Relaxed structures from a DFT study of interstitial H near the interface of amorphous Al2O3 on amorphous InGaZnO4

They can include metastable forms and reference structures, such as a clean host or a free molecule. Learned potentials proposed many of the starting structures, and made any amorphous part.

A periodic cell (Al52Ga20HIn20O158Zn20, charge +1), relaxed in r2SCAN:
271
Lattice="11 0 0 0 11 0 0 0 25.6374" pbc="T T T"
O 7.575 9.487 0.222
O 0.284 9.927 0.244
Ga 8.304 3.758 0.306
In 2.579 3.956 0.489
Zn 6.96 0.26 0.696
Zn 3.556 0.548 0.683
O 5.702 7.194 0.653
In 9.415 9.105 1.041
Ga 5.696 5.307 1.059
O 8.973 5.338 1.08
In 3.579 7.52 1.082
O 1.397 7.73 1.143
O 5.849 3.238 1.167
In 10.952 6.155 1.167
O 3.843 5.387 1.332
O 3.086 2.212 1.645
O 9.088 2.672 1.606
Zn 10.99 2.909 1.639
O 3.337 9.831 1.609
O 0.412 0.984 1.745
Zn 1.461 9.655 1.848
O 0.925 4.488 2.186
O 5.817 0.299 2.361
O 8.773 10.629 2.444
O 9.632 7.562 2.524
Ga 5.77 2.133 2.564
O 6.386 5.576 2.848
Zn 8.432 5.84 2.92
Ga 10.347 0.327 3.074
O 4.277 7.72 3.093
Ga 2.819 2.039 3.436
Zn 8.835 2.902 3.496
O 0.376 9.75 3.492
In 4.25 9.905 3.502
O 1.025 6.736 3.719
O 7.135 2.126 3.816
O 4.571 2.706 3.882
Zn 4.943 4.724 3.913
Ga 1.313 4.895 3.975
Ga 10.709 8.004 3.966
In 7.35 10.951 4.112
O 2.891 0.389 4.192
O 9.342 4.578 4.239
Zn 2.846 7.144 4.269
In 6.008 7.35 4.27
O 1.621 3.03 4.369
O 10.089 1.488 4.48
O 5.998 9.421 4.49
O 3.18 5.215 4.566
O 7.91 6.941 4.953
Zn 1.568 10.206 5.031
O 2.927 8.855 5.13
O 8.74 10.087 5.45
Ga 5.711 2.467 5.473
O 6.128 4.286 5.487
Zn 0.11 2.971 5.645
O 10.633 8.164 5.77
O 0.825 4.928 5.912
In 8.227 5.039 5.905
O 6.614 0.96 5.953
O 5.033 6.858 6.108
In 2.781 4.079 6.377
In 9.757 0.547 6.462
In 8.627 8.271 6.55
O 4.145 2.371 6.585
Zn 0.247 6.563 6.722
O 0.809 10.775 6.733
In 3.848 8.313 6.929
O 9.736 2.621 7.029
Zn 2.734 0.954 7.065
O 1.498 2.551 7.172
Zn 5.603 5.406 7.314
O 9.336 6.347 7.342
O 4.128 10.42 7.299
O 1.71 7.701 7.615
In 6.326 10.838 7.636
O 7.376 4.436 7.726
O 7.003 8.836 7.761
Ga 0.793 9.318 7.894
O 8.419 0.424 8.134
O 3.971 4.539 8.061
In 8.049 2.567 8.404
Ga 4.392 2.719 8.541
O 6.056 1.883 8.645
O 10.102 9.086 8.634
In 0.224 3.066 8.761
Zn 8.384 5.626 8.94
O 4.166 8.34 9.041
O 3.302 1.187 9.102
O 5.94 6.129 9.223
Ga 3.851 10.242 9.205
O 1.934 9.787 9.353
O 9.393 3.939 9.511
O 10.933 1.173 9.579
Zn 2.216 7.628 9.581
In 6.278 8.182 9.621
O 5.678 10.394 9.806
In 9.352 10.958 9.973
Zn 1.627 0.551 10.114
O 1.626 3.868 10.065
Ga 9.966 7.93 10.134
Ga 4.656 5.293 10.242
O 8.277 7.132 10.205
O 4.526 3.424 10.367
O 0.45 6.921 10.38
Zn 6.117 1.268 10.538
O 8.079 1.595 10.553
O 3.165 6.395 10.727
Ga 2.896 3.001 11.193
O 9.749 9.403 11.303
In 8.966 3.227 11.459
In 1.223 5.329 11.583
O 2.292 1.353 11.708
O 3.407 9.315 11.843
Ga 4.23 7.474 11.95
O 5.395 5.892 11.951
Zn 7.421 6.431 11.95
O 5.925 8.435 11.968
O 5.266 1.189 12.23
O 10.792 3.45 12.29
Zn 5.021 10.297 12.371
H 10.393 1.866 12.528
O 8.075 4.727 12.454
O 2.813 4.214 12.551
O 10.373 0.922 12.839
Ga 9.823 8.93 13.095
Ga 1.246 1.159 13.172
O 8.315 7.78 13.228
Zn 4.378 4.86 13.413
O 0.569 8.233 13.398
Ga 2.346 9.024 13.364
O 0.476 5.545 13.545
O 3.288 7.282 13.496
Ga 5.993 1.991 13.679
O 7.858 2.173 13.678
Ga 6.706 8.443 13.807
O 5.907 3.798 13.989
O 1.66 10.645 14.005
Al 0.035 3.92 14.051
Al 7.764 4.064 14.069
O 6.256 10.192 14.073
O 1.061 2.498 14.334
Al 0.637 6.9 14.594
O 9.542 9.946 14.585
In 9.317 1.069 14.828
O 9.431 3.756 14.862
O 7.486 5.563 15.063
O 3.194 9.15 15.14
O 5.77 7.588 15.241
O 4.17 5.653 15.346
Al 3.678 7.439 15.333
O 5.356 1.444 15.373
O 10.22 7.199 15.578
O 1.983 6.703 15.667
Al 6.189 10.912 15.689
O 3.101 3.374 15.847
Al 2.052 10.349 15.764
Al 5.86 5.684 15.859
O 0.677 4.241 16.046
Al 9.88 8.947 16.026
Al 1.438 2.498 16.102
Al 2.47 5.013 16.087
Al 8.662 6.474 16.073
O 7.838 0.295 16.224
O 2.276 0.971 16.322
Al 4.63 2.745 16.424
O 8.233 8.245 16.363
O 0.503 9.616 16.401
O 10.565 1.856 16.461
Al 9.848 3.559 16.68
O 5.78 4.085 16.789
O 5.55 9.725 16.811
Al 6.565 8.217 16.952
O 8.105 2.776 17.245
O 8.955 5.122 17.208
O 3.97 7.608 17.306
O 6.693 6.39 17.38
Al 7.315 4.288 17.641
O 2.746 10.115 17.673
Al 7.918 1.124 17.791
O 4.32 1.913 17.935
O 2.524 5.191 17.856
Al 4.21 9.257 17.858
O 1.559 2.57 18.065
Al 0.987 9.552 18.125
Al 2.655 1.039 18.16
Al 2.754 6.841 18.37
O 10.341 3.492 18.507
O 1.398 7.917 18.586
O 10.22 9.077 18.619
O 6.503 0.512 18.655
Al 10.909 1.771 18.663
Al 1.175 4.287 18.672
O 6.782 8.494 18.728
O 0.91 0.197 18.836
O 9.351 0.787 18.76
O 0.138 5.726 18.916
Al 9.477 5.026 19.236
Al 7.229 6.776 19.165
O 7.493 4.715 19.345
O 8.964 6.813 19.348
Al 10.714 7.417 19.307
Al 5.134 1.49 19.483
O 4.567 9.316 19.638
Al 9.487 10.286 19.686
Al 6.397 9.951 19.809
O 3.357 0.858 19.891
O 3.482 6.715 19.974
O 1.903 4.229 20.364
O 5.97 6.372 20.352
O 0.467 1.91 20.456
O 6.003 2.782 20.461
O 8.001 10.178 20.537
Al 0.991 0.193 20.734
Al 6.169 4.605 20.793
Al 4.865 7.743 20.763
O 5.579 0.33 20.89
O 2.07 9.744 20.852
O 9.792 4.689 20.965
O 0.119 7.461 21.033
Al 3.769 10.441 20.965
Al 2.969 5.459 21.09
O 10.457 10.377 21.106
Al 1.315 2.987 21.497
O 6.222 8.759 21.47
O 4.403 4.559 21.646
Al 6.611 1.641 21.827
Al 0.077 5.768 21.841
Al 1.674 8.166 21.791
O 3.63 8.259 22.013
O 1.85 6.277 22.181
Al 7.601 9.607 22.16
O 8.274 2.331 22.257
O 7.2 4.848 22.306
Al 8.876 4.18 22.401
O 1.017 0.473 22.546
O 2.714 2.446 22.506
O 0.47 3.978 22.655
O 3.879 10.925 22.773
Al 4.161 3.359 22.924
Al 10.621 10.245 22.89
O 6.999 0.097 23.025
O 9.076 9.076 23.008
O 5.622 2.381 23.136
O 9.803 5.928 23.115
Al 2.487 0.851 23.32
O 0.783 8.864 23.288
O 5.036 6.445 23.594
Al 4.156 7.916 23.642
Al 6.589 5.763 23.704
Al 9.293 7.457 23.773
Al 5.36 10.834 23.759
Al 8.71 1.717 23.88
O 10.011 0.536 24.2
O 9.323 3.537 24.208
O 7.59 7.167 24.197
Al 0.105 3.952 24.342
O 5.37 9.127 24.257
O 4.072 3.482 24.689
O 2.84 8.053 24.775
O 2.156 0.543 24.979
Al 5.723 2.645 25.025
Al 1.056 8.403 25.022
O 6.702 4.613 25.092
O 5.206 0.814 25.247
O 7.511 1.956 25.189
O 1.004 5.167 25.222
O 10.28 7.672 25.237
Al 6.567 8.225 25.203
O 0.599 2.594 25.353
Al 0.451 0.76 25.509

A periodic cell (Al52Ga20HIn20O158Zn20, net moment 1 μB), relaxed in r2SCAN:
271
Lattice="11 0 0 0 11 0 0 0 25.6374" pbc="T T T"
O 7.602 9.484 0.222
O 0.305 9.922 0.243
Ga 8.313 3.76 0.305
In 2.594 3.954 0.489
O 5.721 7.189 0.642
Zn 6.963 0.255 0.669
Zn 3.575 0.534 0.678
Ga 5.716 5.306 1.073
O 8.987 5.338 1.073
In 3.598 7.517 1.087
O 1.411 7.72 1.125
In 9.437 9.09 1.064
O 5.873 3.232 1.163
In 10.968 6.147 1.157
O 3.861 5.388 1.315
O 3.107 2.204 1.625
O 9.099 2.669 1.595
Zn 0.002 2.9 1.638
O 3.372 9.802 1.585
O 0.432 0.979 1.744
Zn 1.494 9.637 1.846
O 0.952 4.479 2.169
O 5.844 0.282 2.333
O 9.673 7.537 2.542
O 8.833 10.595 2.479
Ga 5.816 2.112 2.557
O 6.422 5.561 2.859
Zn 8.468 5.812 2.937
Ga 10.407 0.305 3.101
O 4.328 7.703 3.102
Ga 2.859 2.018 3.421
Zn 8.87 2.871 3.501
O 0.433 9.725 3.502
In 4.317 9.882 3.479
O 1.101 6.735 3.71
O 7.174 2.089 3.807
O 4.611 2.686 3.87
Zn 5.004 4.701 3.952
Ga 1.366 4.885 3.955
Ga 10.765 7.976 3.982
O 2.93 0.349 4.131
In 7.426 10.924 4.139
O 9.367 4.553 4.237
Zn 2.914 7.137 4.317
In 6.067 7.332 4.318
O 1.661 3.009 4.354
O 10.116 1.467 4.496
O 6.064 9.402 4.475
O 3.23 5.197 4.56
O 7.964 6.914 5.031
Zn 1.645 10.171 5.031
O 3.027 8.847 5.181
Ga 5.723 2.415 5.479
O 6.166 4.228 5.53
O 8.787 10.064 5.53
Zn 0.108 2.959 5.638
O 10.718 8.135 5.79
O 6.645 0.921 5.94
O 0.851 4.896 5.865
In 8.303 4.993 5.949
O 5.107 6.827 6.162
In 2.788 4.008 6.337
In 9.803 0.54 6.531
O 4.136 2.274 6.553
In 8.72 8.243 6.634
Zn 0.326 6.515 6.726
O 0.889 10.742 6.743
O 9.732 2.612 7.047
In 3.942 8.288 6.994
Zn 2.704 0.907 7.081
O 1.481 2.514 7.153
Zn 5.636 5.289 7.321
O 9.448 6.284 7.384
O 4.229 10.391 7.388
O 1.81 7.651 7.615
In 6.375 10.844 7.647
O 7.469 4.408 7.775
O 7.06 8.851 7.865
Ga 0.825 9.248 7.859
O 3.962 4.453 8.01
O 8.425 0.408 8.198
In 8.063 2.539 8.51
Ga 4.365 2.669 8.512
O 10.126 8.983 8.562
O 6.033 1.835 8.655
In 0.264 3.018 8.789
Zn 8.632 5.458 9.002
O 3.248 1.162 9.101
O 4.305 8.376 9.147
O 5.902 5.948 9.218
Ga 3.825 10.24 9.259
O 1.946 9.716 9.358
O 10.889 1.112 9.59
Zn 2.222 7.555 9.566
In 6.399 7.897 9.58
O 9.466 3.779 9.652
O 1.707 3.86 10.026
Zn 1.579 0.476 10.122
Ga 9.999 7.899 10.103
O 5.51 10.631 10.132
In 9.264 10.974 10.093
O 8.353 6.999 10.212
O 4.549 3.361 10.38
Ga 4.668 5.243 10.354
O 0.482 6.894 10.384
O 7.964 1.588 10.634
Zn 5.991 1.579 10.693
O 3.214 6.425 10.75
H 5.706 9.93 10.808
Ga 2.881 2.958 11.216
O 9.791 9.36 11.286
In 1.198 5.298 11.598
O 2.171 1.345 11.711
In 9.22 2.885 11.691
O 5.913 8.551 11.784
Ga 4.243 7.607 11.885
O 3.363 9.451 11.903
O 5.458 5.975 11.975
Zn 7.549 6.297 11.995
O 0.002 3.635 12.28
O 5.053 1.483 12.393
O 8.159 4.558 12.391
O 2.862 4.238 12.514
Zn 4.605 10.663 12.725
O 10.074 1.075 12.754
Ga 0.906 1.246 13.04
Ga 9.773 8.955 13.094
O 8.239 7.83 13.167
Ga 2.23 9.064 13.344
Zn 4.295 5.066 13.396
O 0.511 8.249 13.44
O 3.328 7.342 13.457
O 0.579 5.604 13.644
Ga 6.607 8.523 13.654
Ga 5.874 2.244 13.81
O 7.717 2.255 13.798
O 1.518 10.737 13.916
O 6.108 10.262 14.023
Al 0.112 3.972 14.074
O 5.894 4.071 14.134
Al 7.848 4.109 14.059
O 1.032 2.484 14.345
O 9.486 9.968 14.58
Al 0.606 6.957 14.683
In 9.283 1.118 14.78
O 9.485 3.737 14.836
O 7.587 5.616 15.021
O 5.743 7.625 15.131
O 3.116 9.229 15.081
Al 3.691 7.511 15.304
O 5.299 1.508 15.43
O 4.136 5.709 15.356
Al 5.879 5.532 15.655
O 1.993 6.788 15.709
O 10.186 7.249 15.659
Al 1.952 10.438 15.659
Al 6.159 10.966 15.661
O 3.085 3.414 15.855
Al 9.824 9.005 16.046
Al 1.433 2.514 16.096
O 0.687 4.268 16.068
Al 2.467 5.066 16.085
O 7.806 0.336 16.19
Al 8.605 6.539 16.162
O 2.283 0.994 16.322
O 8.18 8.319 16.373
O 0.469 9.677 16.377
O 10.559 1.866 16.485
Al 4.574 2.776 16.499
Al 9.849 3.57 16.674
O 5.759 4.088 16.807
O 5.516 9.76 16.757
Al 6.482 8.205 16.87
O 8.093 2.801 17.234
O 8.965 5.124 17.207
O 6.743 6.38 17.281
O 3.996 7.666 17.283
Al 7.305 4.319 17.624
O 2.739 10.149 17.701
Al 7.896 1.145 17.768
O 2.53 5.221 17.855
Al 4.211 9.312 17.854
O 4.281 1.938 17.989
O 1.555 2.583 18.065
Al 0.993 9.577 18.09
Al 2.63 1.039 18.175
Al 2.764 6.882 18.333
O 10.338 3.51 18.506
O 6.48 0.523 18.636
Al 10.892 1.787 18.634
O 1.391 7.938 18.551
O 10.215 9.099 18.586
O 9.325 0.806 18.745
Al 1.171 4.306 18.651
O 6.7 8.484 18.674
O 0.885 0.212 18.828
O 0.133 5.745 18.903
Al 7.208 6.79 19.112
Al 9.47 5.046 19.209
O 7.482 4.739 19.328
O 8.949 6.841 19.293
Al 10.71 7.438 19.274
Al 5.121 1.498 19.506
O 4.554 9.344 19.638
Al 9.491 10.305 19.663
Al 6.385 9.954 19.781
O 3.327 0.866 19.926
O 3.475 6.743 19.95
O 1.899 4.242 20.347
O 5.961 6.382 20.32
O 0.457 1.924 20.445
O 6.008 2.795 20.458
O 7.999 10.15 20.494
Al 0.989 0.21 20.722
Al 4.863 7.756 20.74
Al 6.172 4.622 20.779
O 2.051 9.743 20.843
O 5.586 0.34 20.885
O 9.777 4.718 20.942
O 0.107 7.479 21.006
Al 3.75 10.434 20.97
Al 2.966 5.475 21.06
O 10.445 10.402 21.095
Al 1.314 2.999 21.479
O 6.22 8.762 21.451
O 4.397 4.572 21.626
Al 6.62 1.653 21.823
Al 0.068 5.785 21.813
Al 1.664 8.174 21.775
O 3.633 8.276 22
Al 7.605 9.608 22.131
O 8.284 2.341 22.249
O 1.843 6.291 22.152
O 7.202 4.86 22.294
Al 8.884 4.197 22.39
O 1.025 0.478 22.534
O 2.711 2.466 22.503
O 0.455 3.986 22.633
O 3.88 10.932 22.767
Al 4.165 3.375 22.913
Al 10.623 10.253 22.878
O 7.005 0.098 23.001
O 9.076 9.081 22.989
O 5.627 2.396 23.124
O 9.803 5.944 23.095
Al 2.49 0.866 23.313
O 0.78 8.866 23.277
O 5.041 6.448 23.569
Al 4.165 7.921 23.63
Al 6.593 5.768 23.701
Al 5.368 10.835 23.741
Al 9.297 7.469 23.767
Al 8.731 1.731 23.872
O 10.021 0.537 24.19
O 9.332 3.547 24.198
O 7.596 7.171 24.188
O 5.386 9.129 24.246
Al 0.117 3.946 24.329
O 4.082 3.49 24.678
O 2.851 8.053 24.763
O 2.169 0.544 24.971
Al 5.733 2.652 25.016
Al 1.068 8.403 25.014
O 6.71 4.613 25.083
O 5.216 0.818 25.225
O 7.522 1.956 25.172
O 1.018 5.16 25.205
O 10.286 7.675 25.23
Al 6.583 8.23 25.202
O 0.601 2.586 25.341
Al 0.466 0.753 25.512

A periodic cell (Al52Ga20HIn20O158Zn20, net moment 1 μB), relaxed in r2SCAN:
271
Lattice="11 0 0 0 11 0 0 0 25.6374" pbc="T T T"
O 7.577 9.487 0.202
O 0.285 9.922 0.224
Ga 8.299 3.771 0.309
In 2.57 3.954 0.493
O 5.697 7.189 0.642
Zn 6.981 0.264 0.704
Zn 3.558 0.548 0.689
In 9.414 9.097 1.038
Ga 5.688 5.302 1.066
O 8.963 5.351 1.084
In 3.572 7.521 1.081
O 1.39 7.729 1.13
O 5.842 3.235 1.161
In 10.949 6.152 1.18
O 3.835 5.392 1.306
O 3.08 2.21 1.643
O 9.09 2.68 1.592
Zn 10.995 2.901 1.642
O 3.336 9.823 1.598
O 0.406 0.975 1.728
Zn 1.458 9.652 1.842
O 0.938 4.482 2.175
O 5.815 0.301 2.346
O 8.769 10.637 2.407
O 9.638 7.565 2.525
Ga 5.781 2.135 2.567
O 6.382 5.559 2.847
Zn 8.436 5.841 2.947
Ga 10.345 0.315 3.063
O 4.269 7.707 3.088
Ga 2.827 2.039 3.441
Zn 8.848 2.905 3.493
O 0.381 9.747 3.49
In 4.247 9.89 3.502
O 1.027 6.728 3.702
O 7.152 2.121 3.806
O 4.579 2.704 3.883
Zn 4.965 4.715 3.956
Ga 1.321 4.887 3.977
Ga 10.716 8.001 3.974
In 7.344 10.937 4.094
O 2.893 0.38 4.179
O 9.371 4.576 4.237
Zn 2.845 7.136 4.277
In 6.009 7.328 4.275
O 1.611 3.024 4.354
O 10.095 1.495 4.45
O 6.006 9.393 4.457
O 3.191 5.208 4.573
O 7.92 6.903 4.95
Zn 1.573 10.208 5.044
O 2.928 8.847 5.137
O 8.755 10.069 5.405
Ga 5.711 2.457 5.483
O 6.163 4.265 5.51
Zn 0.129 2.98 5.658
O 10.641 8.154 5.779
O 6.544 0.902 5.903
O 0.847 4.936 5.916
In 8.277 5.005 5.937
O 5.051 6.85 6.125
In 9.753 0.564 6.409
In 2.795 4.106 6.416
In 8.617 8.253 6.527
O 4.15 2.388 6.597
Zn 0.256 6.558 6.749
O 0.797 10.771 6.742
In 3.85 8.301 6.943
O 9.733 2.651 7.014
Zn 2.752 0.961 7.07
O 1.509 2.55 7.174
Zn 5.655 5.417 7.344
O 4.122 10.415 7.31
O 9.36 6.345 7.369
O 1.713 7.692 7.643
In 6.315 10.843 7.636
O 7.413 4.45 7.77
O 7.038 8.851 7.787
Ga 0.803 9.315 7.905
O 8.406 0.453 8.056
O 4.014 4.553 8.084
In 8.078 2.582 8.463
O 6.077 1.881 8.647
Ga 4.418 2.726 8.554
O 10.125 9.09 8.71
In 0.238 3.073 8.768
Zn 8.475 5.593 9
O 3.312 1.201 9.106
O 4.178 8.336 9.053
Ga 3.853 10.238 9.219
O 5.98 6.139 9.256
O 1.941 9.8 9.357
O 9.424 3.878 9.6
Zn 2.244 7.62 9.607
In 6.309 8.186 9.648
O 10.888 1.206 9.674
O 5.669 10.4 9.832
In 9.326 10.879 9.844
O 1.675 3.898 10.026
Zn 1.619 0.575 10.073
Ga 10.001 7.944 10.228
Ga 4.692 5.294 10.252
O 8.332 7.111 10.27
O 4.563 3.424 10.385
O 0.499 6.958 10.465
Zn 6.142 1.269 10.551
O 8.104 1.498 10.576
O 3.205 6.385 10.749
Ga 2.906 3.019 11.169
O 9.781 9.457 11.408
In 9.206 2.949 11.573
In 1.214 5.309 11.621
O 2.265 1.38 11.683
O 3.393 9.317 11.829
Zn 7.492 6.26 11.947
O 5.441 5.892 11.984
Ga 4.235 7.471 11.964
O 5.905 8.457 11.984
O 5.259 1.189 12.238
O 10.973 3.587 12.289
Zn 5.028 10.298 12.331
H 10.041 0.159 12.421
O 8.151 4.538 12.408
O 2.829 4.194 12.565
O 10.245 1.027 12.798
Ga 1.139 1.262 13.081
Ga 9.792 8.818 13.168
O 8.296 7.689 13.258
Ga 2.32 9.066 13.332
Zn 4.395 4.845 13.394
O 3.277 7.308 13.506
O 0.567 8.243 13.458
O 0.546 5.582 13.645
Ga 5.977 1.976 13.692
O 7.84 2.121 13.766
Ga 6.685 8.417 13.778
O 1.586 10.714 13.926
O 5.912 3.787 13.999
Al 0.061 3.956 14.07
Al 7.78 4.019 14.052
O 6.279 10.175 14.079
O 0.969 2.464 14.38
O 9.52 9.939 14.603
Al 0.661 6.94 14.674
In 9.307 1.07 14.896
O 9.45 3.742 14.864
O 7.49 5.538 15.042
O 3.145 9.188 15.116
O 5.748 7.575 15.232
O 4.153 5.654 15.336
Al 3.677 7.466 15.322
O 5.348 1.424 15.389
O 10.217 7.225 15.628
O 2.002 6.736 15.746
Al 1.993 10.398 15.681
Al 6.2 10.897 15.686
O 3.091 3.367 15.841
Al 5.851 5.658 15.823
Al 1.432 2.501 16.119
O 0.683 4.242 16.092
Al 2.489 5.019 16.091
Al 8.646 6.476 16.059
Al 9.845 8.969 16.089
O 7.838 0.27 16.268
O 2.267 0.974 16.322
Al 4.618 2.729 16.423
O 8.195 8.237 16.355
O 0.49 9.651 16.382
O 10.553 1.85 16.516
Al 9.846 3.566 16.689
O 5.765 4.073 16.779
O 5.538 9.722 16.803
Al 6.524 8.195 16.939
O 8.091 2.778 17.249
O 8.947 5.123 17.198
O 3.981 7.628 17.303
O 6.68 6.365 17.362
Al 7.299 4.298 17.627
O 2.744 10.134 17.696
Al 7.897 1.132 17.814
O 4.306 1.912 17.942
O 2.542 5.186 17.865
Al 4.203 9.277 17.859
O 1.556 2.566 18.074
Al 0.999 9.567 18.097
Al 2.647 1.03 18.163
Al 2.747 6.852 18.344
O 10.332 3.497 18.513
O 1.385 7.927 18.562
O 10.193 9.081 18.556
O 6.482 0.507 18.661
Al 10.894 1.773 18.657
Al 1.17 4.292 18.653
O 6.756 8.478 18.717
O 0.886 0.195 18.834
O 9.33 0.797 18.779
O 0.129 5.732 18.887
Al 9.47 5.031 19.224
Al 7.216 6.766 19.152
O 7.484 4.72 19.336
O 8.954 6.818 19.331
Al 10.706 7.42 19.277
Al 5.119 1.488 19.49
O 4.56 9.321 19.639
Al 9.483 10.28 19.67
Al 6.386 9.942 19.805
O 3.342 0.862 19.902
O 3.464 6.727 19.96
O 5.953 6.366 20.341
O 1.882 4.236 20.355
O 0.455 1.908 20.455
O 5.998 2.781 20.457
O 7.997 10.158 20.522
Al 0.985 0.192 20.727
Al 6.158 4.604 20.789
Al 4.854 7.742 20.753
O 2.064 9.742 20.843
O 5.571 0.328 20.892
O 9.783 4.696 20.952
O 0.115 7.463 21.004
Al 3.761 10.439 20.968
Al 2.957 5.463 21.072
O 10.454 10.361 21.091
Al 1.302 2.992 21.489
O 6.216 8.752 21.46
O 4.386 4.555 21.631
Al 6.604 1.639 21.83
Al 0.068 5.774 21.827
Al 1.666 8.167 21.779
O 3.624 8.261 22.006
O 1.839 6.281 22.167
Al 7.592 9.603 22.152
O 8.269 2.333 22.253
O 7.192 4.85 22.297
Al 8.872 4.189 22.395
O 1.012 0.464 22.538
O 2.701 2.449 22.499
O 0.456 3.983 22.646
O 3.872 10.925 22.771
Al 4.15 3.361 22.92
Al 10.614 10.24 22.882
O 6.987 0.092 23.013
O 9.069 9.075 22.997
O 5.614 2.388 23.128
O 9.789 5.937 23.093
Al 2.479 0.853 23.316
O 0.772 8.854 23.273
O 5.025 6.436 23.57
Al 4.149 7.909 23.635
Al 6.58 5.761 23.701
Al 9.283 7.459 23.769
Al 5.353 10.829 23.76
Al 8.714 1.73 23.879
O 10.006 0.538 24.184
O 9.318 3.547 24.199
O 7.579 7.168 24.184
O 5.364 9.119 24.246
Al 0.102 3.951 24.338
O 4.062 3.479 24.683
O 2.832 8.046 24.763
O 2.157 0.546 24.975
Al 5.716 2.641 25.023
Al 1.049 8.396 25.014
O 6.697 4.612 25.086
O 5.202 0.813 25.239
O 7.507 1.956 25.18
O 0.993 5.169 25.216
O 10.273 7.667 25.227
Al 6.563 8.225 25.201
O 0.592 2.589 25.34
Al 0.45 0.755 25.503
